Relaxed structures from a DFT study of interstitial H in amorphous In-Ga-Zn oxide (In:Ga:Zn = 5:1:3)

They can include metastable forms and reference structures, such as a clean host or a free molecule. Learned potentials proposed many of the starting structures, and made any amorphous part.

A periodic cell (Ga8HIn40O96Zn24, charge +1), relaxed in HSE06:
169
Lattice="12.9704 0 0 0 12.9704 0 0 0 12.9704" pbc="T T T"
O 10.813 7.021 0.027
O 5.809 4.271 0.074
O 10.391 2.796 0.245
O 0.316 4.534 0.2
In 11.146 4.926 0.539
O 10.555 10.095 0.547
Zn 12.189 11.234 0.475
Zn 4.1 4.405 0.884
In 1.199 2.709 1.037
O 2.998 6.069 0.971
O 11.051 12.837 1.014
O 2.311 0.672 1.124
Zn 4.352 0.728 1.146
O 7.586 1.476 1.083
In 4.121 7.85 1.111
In 7.485 4.44 1.174
O 5.918 8.964 1.229
In 2.817 11.165 1.265
O 2.614 9.15 1.517
O 4.766 11.811 1.534
Zn 7.556 7.911 1.637
Zn 9.334 2.129 1.704
O 0.7 11.237 1.785
In 6.554 10.775 1.978
In 0.592 9.007 2.112
O 7.393 6.173 2.334
Ga 10.236 9.755 2.253
O 10.551 5.328 2.524
O 12.953 1.812 2.591
O 8.477 9.337 2.685
O 8.14 3.437 2.809
O 1.913 3.845 2.784
O 4.511 4.446 2.79
O 0.709 7.034 2.846
In 11.452 0.294 2.914
O 4.958 1.364 2.924
In 1.432 0.184 3.038
Zn 6.997 1.587 2.99
In 2.46 5.895 3.075
O 11.57 8.779 3.059
O 7.04 12.451 3.099
O 4.317 7.181 3.162
O 9.713 1.231 3.43
Zn 5.753 5.797 3.395
O 10.466 11.253 3.373
O 2.945 11.818 3.48
In 3.696 2.809 3.736
In 11.794 6.531 3.737
In 4.913 12.394 3.883
In 8.877 5.075 4.03
O 5.575 10.354 4.036
In 8.753 12.26 4.136
In 0.559 3.075 4.269
O 0.857 9.699 4.345
O 12.807 12.521 4.312
O 2.133 1.603 4.416
O 12.328 4.672 4.728
In 4.827 8.5 4.672
In 8.674 8.78 4.735
O 9.744 6.883 4.841
In 11.94 10.466 4.766
O 6.819 5.158 4.86
O 6.841 7.992 5.039
Zn 2.27 10.943 5.027
O 7.396 1.496 5.059
O 2.224 6.233 5.189
In 1.409 8.106 5.535
O 8.099 10.726 5.471
In 9.633 1.851 5.562
O 11.94 1.997 5.639
O 4.486 3.1 5.64
O 12.499 7.181 5.742
O 3.281 9.42 5.716
O 10.034 12.791 5.681
O 8.941 3.759 5.822
In 6.59 3.333 5.906
O 10.366 9.473 5.874
Zn 6.234 10.722 5.981
O 5.191 12.492 5.993
H 12.04 2.815 6.143
O 1.419 3.564 6.242
In 0.042 0.242 6.329
In 6.663 6.548 6.516
O 4.671 7.256 6.486
Zn 10.762 7.613 6.519
O 1.917 12.198 6.503
In 0.191 5.268 6.569
Zn 6.81 0.462 6.697
O 12.328 11.255 6.732
Ga 3.077 3.059 6.824
Zn 3.23 6.064 6.86
In 9.655 11.208 6.949
Zn 3.712 12.707 7.396
O 1.544 8.84 7.529
O 6.71 4.744 7.569
O 5.779 9.986 7.724
O 9.812 1.807 7.815
O 6.859 2.119 7.762
In 3.779 9.185 7.832
O 7.907 12.22 7.846
O 2.96 1.585 7.883
Zn 8.511 3.381 7.886
In 1.028 10.833 7.944
O 3.542 4.489 7.984
O 11.856 4.49 8.079
O 1.394 6.209 8.062
O 7.776 7.386 8.093
O 0.08 1.063 8.338
O 10.824 7.583 8.38
In 11.57 2.555 8.692
O 2.992 11.025 8.692
O 10.454 11.765 8.717
Zn 5.23 4.573 8.841
Zn 6.453 8.484 8.917
O 4.967 12.83 8.999
Ga 1.653 1.679 9.149
O 4.636 7.819 9.179
In 0.696 7.903 9.216
O 9.234 4.374 9.347
Zn 2.071 4.879 9.336
Zn 7.864 5.829 9.332
In 6.573 11.364 9.267
In 9.218 0.34 9.386
Zn 5.987 1.474 9.376
Zn 9.375 8.457 9.45
In 10.991 5.821 9.553
O 0.229 10.091 9.723
O 1.048 3.293 9.796
O 7.734 9.613 10.126
O 7.326 0.183 10.331
O 4.915 2.905 10.326
O 6.253 5.341 10.279
In 11.517 11.134 10.31
O 10.589 1.791 10.415
O 9.229 6.788 10.469
O 2.243 8.478 10.507
In 3.719 11.921 10.482
O 12.464 7.06 10.632
O 2.54 0.902 10.651
Ga 3.699 7.389 10.699
O 5.295 10.66 10.802
O 2.828 5.752 10.884
O 10.565 9.337 10.951
O 11.3 4.518 11.244
In 9.458 3.472 11.292
Ga 6.228 3.872 11.325
O 9.86 12.263 11.312
O 7.578 2.645 11.392
Zn 12.949 3.519 11.406
Ga 3.745 2.099 11.532
Zn 1.388 9.854 11.523
O 12.623 12.174 11.733
Ga 11.768 8.201 11.946
In 6.265 9.339 12.024
O 4.776 7.845 12.102
In 9.09 10.451 12.103
O 2.462 11.399 12.101
Zn 1.335 0.151 12.195
In 11.238 0.885 12.249
In 7.062 0.548 12.344
O 4.921 0.868 12.284
Ga 9.117 6.88 12.258
O 0.204 1.816 12.358
Zn 1.845 5.508 12.49
O 8.858 5.101 12.748
O 8.102 8.331 12.732
O 2.96 3.191 12.794
O 0.095 9.15 12.85
O 7.324 11.216 12.941

A periodic cell (Ga8HIn40O96Zn24, charge -1), relaxed in r2SCAN:
169
Lattice="12.9704 0 0 0 12.9704 0 0 0 12.9704" pbc="T T T"
O 10.806 7.058 0.017
O 7.34 11.265 0.009
O 5.805 4.309 0.086
O 0.32 4.529 0.214
O 10.355 2.802 0.256
Zn 12.156 11.215 0.412
In 11.155 4.949 0.511
O 10.517 10.075 0.483
Zn 4.106 4.389 0.907
O 2.978 6.04 0.964
O 10.964 12.817 0.953
O 2.301 0.685 1.148
O 7.572 1.539 1.102
In 1.141 2.718 1.116
In 7.55 4.383 1.127
In 4.101 7.828 1.121
Zn 4.344 0.751 1.184
O 5.906 8.958 1.231
In 2.815 11.18 1.247
O 2.612 9.16 1.526
O 4.781 11.823 1.531
Zn 7.535 7.858 1.599
Zn 9.357 2.111 1.744
O 0.66 11.268 1.751
In 6.593 10.764 2
In 0.582 9.004 2.08
Ga 10.178 9.771 2.2
O 7.377 6.126 2.313
O 10.509 5.328 2.482
O 12.889 1.758 2.651
O 8.432 9.303 2.652
O 8.129 3.421 2.832
O 4.42 4.442 2.823
O 0.678 7 2.771
In 11.413 0.197 2.871
O 1.809 3.783 2.885
O 4.942 1.383 2.956
Zn 6.991 1.592 3.014
O 11.544 8.8 3
In 1.39 0.145 3.058
In 2.42 5.832 3.063
O 7.045 12.472 3.104
O 4.318 7.164 3.154
O 10.37 11.248 3.349
Zn 5.731 5.763 3.368
O 9.751 1.247 3.473
O 2.944 11.793 3.467
In 11.786 6.5 3.701
In 3.602 2.784 3.778
In 4.916 12.39 3.891
In 8.854 5.07 4.031
O 5.605 10.354 4.043
O 0.886 9.681 4.273
In 8.711 12.325 4.263
O 12.758 12.418 4.298
O 2.09 1.524 4.481
In 0.422 2.927 4.477
O 12.274 4.651 4.719
In 4.819 8.504 4.656
In 8.65 8.783 4.727
In 11.917 10.392 4.693
O 6.77 5.131 4.85
O 9.744 6.859 4.843
O 6.824 7.946 4.998
Zn 2.245 10.957 5.031
O 7.432 1.409 5.074
O 2.262 6.248 5.147
In 1.442 8.113 5.504
O 8.091 10.716 5.519
In 9.819 1.881 5.604
O 4.505 3.055 5.643
O 12.535 7.173 5.665
O 3.302 9.463 5.714
O 8.917 3.749 5.795
O 10.376 9.409 5.781
O 10.088 12.741 5.762
In 6.615 3.276 5.883
O 11.98 1.983 5.971
Zn 6.235 10.72 6.026
O 5.183 12.481 6.014
O 1.515 3.639 6.238
In 12.82 0.118 6.363
In 6.636 6.528 6.511
O 4.641 7.273 6.514
Zn 10.823 7.626 6.474
O 1.862 12.2 6.492
In 0.137 5.233 6.563
Zn 6.83 0.437 6.744
O 12.314 11.064 6.714
Zn 3.193 6.05 6.842
Ga 3.128 3.067 6.862
In 9.702 11.122 7.075
Zn 3.68 12.702 7.373
O 1.571 8.814 7.505
O 6.734 4.719 7.567
O 9.68 1.89 7.81
O 6.81 2.113 7.768
O 5.804 9.985 7.769
O 3.005 1.592 7.916
Zn 8.469 3.471 7.886
In 3.806 9.134 7.852
In 1.052 10.814 7.935
O 7.914 12.223 7.915
O 3.595 4.517 7.996
O 1.399 6.182 8.027
O 7.808 7.367 8.039
O 11.916 4.443 8.134
O 11.268 7.481 8.318
H 9.335 9.716 8.277
O 0.155 0.927 8.445
In 11.625 2.418 8.366
O 10.715 12.189 8.589
O 3.013 11.021 8.669
Zn 5.266 4.628 8.858
Zn 6.588 8.519 8.948
O 4.933 12.856 8.982
In 0.552 7.879 9.114
Ga 1.678 1.671 9.172
O 4.739 7.827 9.225
Zn 2.091 4.898 9.324
Zn 9.755 8.503 9.256
In 6.525 11.399 9.337
In 9.177 0.414 9.373
Zn 5.928 1.506 9.379
O 9.234 4.452 9.352
Zn 7.909 5.918 9.357
In 11.075 5.749 9.583
O 0.2 10.092 9.701
O 1.158 3.301 9.85
In 11.506 11.243 10.207
O 4.899 2.952 10.347
O 6.306 5.376 10.29
O 7.564 9.687 10.33
O 7.269 0.247 10.351
O 10.621 1.829 10.356
O 9.349 6.929 10.367
O 2.216 8.467 10.377
In 3.642 11.977 10.47
O 2.543 0.921 10.704
O 12.52 7.024 10.708
Ga 3.677 7.402 10.67
O 2.879 5.732 10.877
O 10.638 9.376 10.887
O 5.207 10.79 10.914
In 9.478 3.457 11.246
O 9.797 12.239 11.228
Ga 6.238 3.898 11.336
O 11.326 4.509 11.295
O 7.582 2.671 11.43
Zn 12.963 3.485 11.379
Zn 1.387 9.828 11.443
Ga 3.73 2.151 11.567
O 12.593 12.207 11.711
Ga 11.786 8.226 11.938
In 6.189 9.378 12.036
In 9.036 10.403 12.004
O 4.706 7.875 12.105
O 2.386 11.397 12.097
Zn 1.299 0.163 12.234
In 11.203 0.902 12.202
Ga 9.134 6.924 12.178
O 4.914 0.945 12.339
In 7.047 0.52 12.391
O 0.186 1.821 12.402
Zn 1.872 5.421 12.455
O 8.845 5.141 12.651
O 8.087 8.316 12.722
O 2.914 3.237 12.816
O 0.109 9.191 12.832

A periodic cell (Ga8HIn40O96Zn24, charge -1), relaxed in HSE06:
169
Lattice="12.9704 0 0 0 12.9704 0 0 0 12.9704" pbc="T T T"
O 10.814 7.05 0.003
O 7.33 11.25 0.013
O 5.825 4.314 0.095
O 10.361 2.807 0.246
O 0.321 4.527 0.211
Zn 12.153 11.219 0.419
In 11.157 4.946 0.502
O 10.498 10.1 0.492
Zn 4.122 4.391 0.917
O 2.999 6.05 0.978
O 11.009 12.841 0.961
O 7.598 1.423 1.129
In 1.143 2.722 1.114
In 7.563 4.473 1.122
In 4.103 7.847 1.13
O 2.286 0.685 1.154
Zn 4.327 0.734 1.197
O 5.907 8.973 1.221
In 2.795 11.17 1.25
O 2.602 9.156 1.527
O 4.752 11.806 1.539
Zn 7.549 7.897 1.592
Zn 9.336 2.113 1.724
O 0.668 11.25 1.753
In 6.563 10.773 1.995
In 0.578 8.999 2.087
Ga 10.19 9.781 2.208
O 7.369 6.169 2.312
O 10.533 5.325 2.476
O 12.901 1.77 2.652
O 8.451 9.311 2.67
O 8.138 3.448 2.775
O 4.421 4.441 2.836
O 0.677 6.996 2.766
In 11.415 0.228 2.878
O 1.82 3.79 2.877
O 4.923 1.367 2.971
Zn 6.981 1.567 3.01
O 11.558 8.818 2.996
In 1.394 0.156 3.057
In 2.425 5.837 3.061
O 7.027 12.434 3.139
O 4.332 7.177 3.152
O 10.387 11.264 3.349
Zn 5.737 5.765 3.374
O 9.744 1.242 3.475
O 2.934 11.806 3.476
In 11.802 6.481 3.7
In 3.605 2.786 3.781
In 4.904 12.378 3.904
In 8.874 5.049 4.034
O 5.573 10.34 4.05
In 8.718 12.295 4.242
O 0.873 9.669 4.297
O 12.764 12.434 4.283
O 2.082 1.539 4.473
In 0.431 2.94 4.465
O 12.282 4.645 4.726
In 4.821 8.486 4.672
In 8.657 8.771 4.727
In 11.921 10.417 4.697
O 6.8 5.129 4.844
O 9.748 6.851 4.825
O 6.831 7.959 5.025
Zn 2.253 10.934 5.025
O 7.392 1.444 5.053
O 2.289 6.281 5.125
In 1.429 8.105 5.516
O 8.093 10.7 5.513
In 9.828 1.863 5.6
O 4.498 3.07 5.64
O 12.543 7.143 5.661
O 3.301 9.438 5.727
O 8.941 3.726 5.777
O 10.385 9.42 5.771
O 10.023 12.74 5.765
O 11.989 1.96 5.947
In 6.609 3.28 5.874
Zn 6.237 10.714 6.021
O 5.188 12.479 6.01
O 1.523 3.66 6.22
In 12.898 0.142 6.342
In 6.639 6.52 6.507
O 4.656 7.256 6.515
Zn 10.839 7.633 6.455
O 1.882 12.186 6.494
In 0.122 5.214 6.578
Zn 6.836 0.448 6.728
O 12.335 11.115 6.697
Zn 3.193 6.044 6.83
Ga 3.124 3.077 6.859
In 9.668 11.121 7.072
Zn 3.687 12.71 7.372
O 6.737 4.707 7.54
O 1.556 8.814 7.505
O 9.686 1.87 7.811
O 6.806 2.116 7.763
In 3.801 9.15 7.849
O 5.789 10 7.774
O 2.988 1.601 7.906
Zn 8.475 3.457 7.875
In 1.039 10.805 7.928
O 7.895 12.221 7.923
O 3.601 4.517 7.996
O 1.388 6.178 8.019
O 7.769 7.348 8.048
O 11.916 4.416 8.143
O 11.27 7.455 8.303
H 9.302 9.688 8.25
O 0.162 0.955 8.434
In 11.612 2.399 8.365
O 10.678 12.141 8.604
O 2.989 11.01 8.678
Zn 5.286 4.595 8.847
Zn 6.575 8.531 8.94
O 4.918 12.851 8.991
In 0.557 7.874 9.113
Ga 1.683 1.685 9.181
O 4.709 7.865 9.232
Zn 2.109 4.911 9.329
Zn 9.794 8.496 9.252
In 6.512 11.407 9.342
In 9.177 0.394 9.38
Zn 5.93 1.492 9.373
O 9.238 4.435 9.351
Zn 7.916 5.907 9.358
In 11.073 5.737 9.577
O 0.178 10.098 9.685
O 1.184 3.309 9.868
In 11.493 11.236 10.221
O 6.318 5.341 10.284
O 7.536 9.704 10.339
O 7.276 0.251 10.357
O 10.615 1.812 10.36
O 4.914 2.936 10.364
O 9.36 6.92 10.355
O 2.185 8.471 10.387
In 3.624 11.962 10.461
O 2.554 0.92 10.704
O 12.506 7.029 10.685
Ga 3.659 7.431 10.679
O 2.865 5.763 10.886
O 10.631 9.375 10.897
O 5.207 10.828 10.93
In 9.487 3.45 11.245
O 9.796 12.23 11.239
Ga 6.25 3.883 11.349
O 11.325 4.506 11.287
Zn 12.967 3.483 11.383
Zn 1.36 9.84 11.442
O 7.602 2.673 11.472
Ga 3.739 2.142 11.58
O 12.586 12.206 11.705
Ga 11.79 8.219 11.929
In 6.179 9.402 12.036
In 9.027 10.403 12.011
O 4.683 7.919 12.111
O 2.383 11.398 12.097
Zn 1.297 0.163 12.232
In 11.21 0.903 12.204
Ga 9.147 6.934 12.162
In 7.043 0.514 12.389
O 4.93 0.964 12.37
O 0.186 1.822 12.408
Zn 1.882 5.439 12.479
O 8.859 5.156 12.641
O 8.091 8.315 12.707
O 2.929 3.228 12.833
O 0.096 9.185 12.834

A periodic cell (Ga8HIn40O96Zn24, charge -1), relaxed in r2SCAN:
169
Lattice="12.9704 0 0 0 12.9704 0 0 0 12.9704" pbc="T T T"
O 3.006 2.986 0.053
O 0.32 4.559 0.097
O 10.886 7.061 0.094
O 7.261 11.142 0.089
O 10.305 2.685 0.152
In 11.192 4.896 0.414
Zn 12.209 11.207 0.525
O 10.531 10.066 0.642
Zn 3.865 4.578 0.715
In 7.391 4.265 0.779
O 2.751 6.192 0.851
In 4.093 7.82 0.941
O 11.035 12.797 1.004
O 7.551 1.216 1.1
In 1.085 2.794 1.085
O 5.905 8.892 1.126
O 2.252 0.549 1.153
Zn 4.252 0.707 1.17
In 2.787 11.161 1.301
Zn 9.265 2.026 1.631
Zn 7.566 7.84 1.572
O 2.648 9.134 1.584
O 4.763 11.779 1.614
O 0.682 11.24 1.895
O 7.423 6.035 2.037
In 6.502 10.62 2.116
In 0.632 9.031 2.253
O 10.771 5.039 2.418
Ga 10.154 9.758 2.355
O 7.95 3.343 2.542
O 12.888 1.783 2.642
O 4.338 4.514 2.679
O 8.364 9.294 2.719
In 11.377 0.216 2.924
O 4.875 1.378 2.906
Zn 6.903 1.542 2.939
O 1.77 3.88 2.87
O 0.722 7.026 2.968
O 4.44 7.181 2.977
In 1.38 0.139 3.079
Zn 5.784 5.73 3.13
In 2.512 5.926 3.069
O 11.595 8.882 3.123
O 6.916 12.375 3.2
O 9.665 1.243 3.414
In 8.926 5.023 3.547
O 10.314 11.248 3.485
O 2.917 11.762 3.575
In 3.58 2.845 3.694
In 11.777 6.47 3.756
In 4.862 12.379 3.922
O 5.534 10.13 4.149
O 9.741 6.857 4.256
In 8.628 12.356 4.276
O 12.743 12.426 4.302
In 0.419 3.024 4.414
O 2.069 1.569 4.47
O 0.898 9.65 4.465
O 6.94 5.274 4.579
In 4.585 8.305 4.724
O 12.269 4.689 4.835
In 8.579 8.679 4.845
In 11.915 10.39 4.807
O 7.321 1.454 5.07
Zn 2.31 10.866 5.149
O 2.855 6.673 5.186
O 9.016 3.793 5.409
In 9.878 1.955 5.524
O 4.584 3.134 5.52
In 6.749 3.437 5.561
O 8.022 10.718 5.586
O 9.988 12.846 5.741
O 12.527 7.147 5.801
In 1.416 8.075 5.751
O 12.015 2.025 5.96
O 3.327 9.402 5.994
O 10.353 9.374 5.994
Zn 6.103 10.696 6.038
O 5.128 12.493 6.038
O 1.618 3.792 6.086
In 0.053 0.248 6.26
In 7.621 6.525 6.265
O 5.46 7.215 6.305
H 9.972 5.362 6.522
O 1.872 12.168 6.535
Ga 3.187 3.159 6.75
In 0.158 5.208 6.69
Zn 6.678 0.596 6.773
Zn 10.957 7.698 6.847
O 12.188 11.307 6.758
Zn 3.77 6.293 6.979
In 9.646 11.213 6.969
O 9.723 6.115 7.089
O 7.071 4.761 7.272
Zn 3.63 12.757 7.435
O 1.343 9.005 7.634
O 2.98 1.672 7.821
O 9.6 1.856 7.752
O 5.576 10.025 7.813
O 6.547 2.302 7.893
Zn 8.349 3.338 7.943
O 3.756 4.55 7.89
O 7.815 12.33 7.907
O 1.449 6.233 8.046
Zn 6.013 8.13 8.031
O 11.877 4.322 8.125
In 0.804 10.992 8.086
In 3.443 9.436 8.222
O 7.796 7.631 8.34
O 0.156 0.884 8.442
In 11.563 2.325 8.371
Zn 5.566 4.168 8.388
O 4.267 7.521 8.721
O 11.564 7.484 8.683
O 10.375 11.742 8.783
O 2.758 11.309 8.873
O 4.934 12.813 9.012
Ga 1.694 1.691 9.136
Zn 2.275 4.907 9.253
In 10.806 5.658 9.347
In 0.592 7.831 9.268
In 6.527 11.324 9.279
In 9.137 0.33 9.441
O 9.032 4.356 9.412
Zn 7.797 5.94 9.376
Zn 5.868 1.443 9.509
Zn 9.011 8.575 9.688
O 1.241 3.343 9.776
O 6.094 5.289 9.908
O 0.163 10.085 9.863
O 10.545 1.771 10.303
O 2.433 8.674 10.255
O 7.254 0.326 10.438
O 4.803 2.86 10.422
O 9.286 6.814 10.436
O 7.833 9.951 10.414
In 11.439 11.119 10.405
Ga 3.697 7.318 10.518
In 3.725 12.042 10.64
O 2.482 0.912 10.686
O 5.208 10.628 10.787
O 2.801 5.771 10.895
O 10.587 9.265 11.026
O 11.309 4.522 11.135
Ga 5.968 4.083 11.235
O 0.115 7.127 11.218
In 9.423 3.434 11.265
Zn 0.041 3.558 11.274
O 9.802 12.284 11.379
Zn 1.415 9.839 11.48
Ga 3.665 2.054 11.614
O 7.416 3.066 11.822
O 12.588 12.205 11.77
O 4.797 7.823 11.893
In 6.285 9.329 11.971
Ga 11.872 8.261 12.082
O 4.778 0.644 12.248
In 11.214 0.894 12.225
In 9.083 10.452 12.202
O 2.416 11.385 12.163
Zn 1.28 0.164 12.258
O 0.184 1.87 12.35
Zn 1.413 6.058 12.302
Ga 9.232 6.901 12.259
In 6.913 0.225 12.466
O 9.015 5.131 12.724
O 8.14 8.307 12.693
O 5.577 4.763 12.884
O 0.137 9.332 12.954

A periodic cell (Ga8HIn40O96Zn24, charge -1), relaxed in HSE06:
169
Lattice="12.9704 0 0 0 12.9704 0 0 0 12.9704" pbc="T T T"
O 10.303 2.674 0.132
O 2.997 2.972 0.077
O 0.314 4.565 0.098
O 10.896 7.061 0.075
O 7.265 11.12 0.112
In 11.192 4.904 0.403
Zn 12.204 11.209 0.526
Zn 3.869 4.572 0.726
O 10.505 10.092 0.653
In 7.402 4.305 0.76
O 2.765 6.202 0.864
In 4.086 7.838 0.959
O 11.071 12.819 1.011
O 7.55 1.166 1.099
In 1.074 2.812 1.091
O 5.906 8.891 1.14
O 2.256 0.507 1.155
Zn 4.247 0.687 1.191
In 2.776 11.166 1.293
Zn 9.246 2.017 1.609
Zn 7.585 7.858 1.572
O 2.635 9.146 1.573
O 4.754 11.756 1.635
O 0.688 11.234 1.9
O 7.426 6.048 2.027
In 6.486 10.607 2.145
In 0.628 9.044 2.259
O 10.786 5.025 2.401
Ga 10.153 9.78 2.365
O 7.952 3.354 2.498
O 12.91 1.788 2.641
O 4.335 4.522 2.69
O 8.374 9.298 2.743
In 11.385 0.238 2.926
O 4.873 1.373 2.919
Zn 6.901 1.532 2.926
O 1.78 3.89 2.868
O 0.715 7.036 2.957
O 4.43 7.194 2.99
In 1.387 0.14 3.078
Zn 5.785 5.743 3.12
In 2.504 5.933 3.065
O 11.608 8.933 3.12
O 6.908 12.354 3.227
O 9.663 1.232 3.407
In 8.939 5.031 3.523
O 10.317 11.271 3.489
O 2.92 11.777 3.59
In 3.594 2.854 3.694
In 11.797 6.435 3.753
In 4.858 12.381 3.934
O 9.782 6.853 4.213
O 5.526 10.117 4.167
In 8.634 12.347 4.268
O 12.745 12.44 4.295
O 2.088 1.581 4.441
In 0.443 3.017 4.413
O 0.886 9.653 4.482
O 6.955 5.283 4.558
In 4.578 8.303 4.737
O 12.312 4.681 4.83
In 11.912 10.406 4.8
In 8.602 8.657 4.861
O 7.3 1.479 5.069
O 2.826 6.679 5.175
Zn 2.302 10.869 5.151
O 9.033 3.785 5.348
In 9.888 1.959 5.508
O 4.593 3.142 5.517
In 6.771 3.456 5.519
O 8.039 10.719 5.589
In 1.401 8.075 5.742
O 9.954 12.858 5.746
O 12.54 7.12 5.8
O 12.018 2.007 5.913
O 3.317 9.396 5.992
O 10.368 9.383 5.997
Zn 6.12 10.704 6.044
O 5.133 12.496 6.039
O 1.625 3.777 6.094
In 0.045 0.249 6.262
In 7.599 6.531 6.255
O 5.428 7.201 6.307
H 9.952 5.38 6.502
O 1.854 12.171 6.543
Ga 3.199 3.155 6.747
In 0.172 5.193 6.692
Zn 6.678 0.619 6.78
Zn 10.969 7.684 6.837
O 12.188 11.323 6.752
Zn 3.73 6.29 6.981
In 9.641 11.223 6.959
O 9.709 6.124 7.073
O 7.086 4.737 7.23
Zn 3.629 12.761 7.439
O 1.339 8.991 7.626
O 9.609 1.857 7.737
O 2.976 1.675 7.821
O 5.573 10.027 7.822
O 6.55 2.297 7.943
O 3.769 4.542 7.886
O 7.798 12.332 7.929
Zn 8.34 3.318 7.959
O 1.473 6.223 8.034
Zn 5.995 8.126 8.021
O 11.891 4.309 8.123
In 0.804 10.969 8.065
In 3.437 9.431 8.198
O 0.148 0.933 8.428
In 11.54 2.327 8.378
Zn 5.586 4.151 8.366
O 7.767 7.613 8.354
O 11.604 7.436 8.666
O 4.253 7.542 8.735
O 10.343 11.71 8.786
O 2.758 11.29 8.857
O 4.923 12.808 9.032
Ga 1.695 1.706 9.138
Zn 2.303 4.907 9.264
In 10.819 5.644 9.343
In 0.607 7.813 9.26
In 6.51 11.326 9.287
O 9.057 4.346 9.407
Zn 7.813 5.921 9.37
In 9.129 0.304 9.457
Zn 5.867 1.429 9.548
Zn 8.951 8.565 9.703
O 1.267 3.349 9.799
O 0.146 10.101 9.836
O 6.117 5.25 9.894
O 2.414 8.689 10.244
O 10.524 1.755 10.298
O 9.302 6.811 10.425
O 7.812 9.954 10.432
In 11.429 11.112 10.401
O 7.263 0.316 10.471
O 4.802 2.842 10.466
Ga 3.684 7.354 10.529
In 3.704 12.025 10.627
O 2.482 0.908 10.687
O 5.226 10.673 10.828
O 2.802 5.803 10.897
O 10.585 9.269 11.034
O 11.312 4.516 11.127
Ga 5.965 4.075 11.239
O 0.13 7.149 11.215
In 9.431 3.434 11.265
Zn 0.047 3.551 11.283
O 9.809 12.266 11.378
Zn 1.389 9.849 11.467
Ga 3.659 2.035 11.642
O 7.435 3.104 11.831
O 12.575 12.207 11.758
O 4.771 7.87 11.909
In 6.277 9.347 11.995
Ga 11.876 8.266 12.072
In 11.215 0.889 12.223
Ga 9.246 6.909 12.244
In 9.079 10.447 12.201
O 2.413 11.38 12.154
Zn 1.272 0.161 12.258
O 4.777 0.638 12.274
Zn 1.419 6.067 12.31
O 0.18 1.87 12.368
In 6.886 0.176 12.484
O 9.036 5.144 12.721
O 8.136 8.297 12.682
O 5.577 4.764 12.883
O 0.122 9.342 12.952
